Relaxed crystal structures

U6Co (I4/mcm), relaxed in r2SCAN:
{"group": "I4/mcm", "cell": {"a": 10.193, "c": 5.189}, "sites": [["U", "8h", 0.0915, 0.5915, 0], ["U", "16k", 0.1072, 0.2151, 0], ["Co", "4a", 0, 0, 0.25]]}

Ni8Be8H (P4/mmm), relaxed in r2SCAN:
{"group": "P4/mmm", "cell": {"a": 5.076, "c": 5.518}, "sites": [["H", "1a", 0, 0, 0], ["Be", "2g", 0, 0, 0.2837], ["Be", "4i", 0, 0.5, 0.2536], ["Be", "2h", 0.5, 0.5, 0.242], ["Ni", "4j", 0.2485, 0.2485, 0], ["Ni", "4k", 0.2549, 0.2549, 0.5]]}

TiCoAs (F-43m), relaxed in r2SCAN:
{"group": "F-43m", "cell": {"a": 5.566}, "sites": [["Ti", "4a", 0, 0, 0], ["As", "4b", 0.5, 0.5, 0.5], ["Co", "4c", 0.25, 0.25, 0.25]]}

TiCoAs (Pnma), relaxed in r2SCAN:
{"group": "Pnma", "cell": {"a": 6.201, "b": 3.679, "c": 6.989}, "sites": [["Ti", "4c", 0.0242, 0.25, 0.6846], ["Co", "4c", 0.1361, 0.25, 0.0623], ["As", "4c", 0.7614, 0.25, 0.1198]]}

TiCoAs (P-62m), relaxed in r2SCAN:
{"group": "P-62m", "cell": {"a": 6.158, "c": 3.679}, "sites": [["Ti", "3g", 0.5839, 0, 0.5], ["Co", "3f", 0.2471, 0, 0], ["As", "2c", "1/3", "2/3", 0], ["As", "1b", 0, 0, 0.5]]}
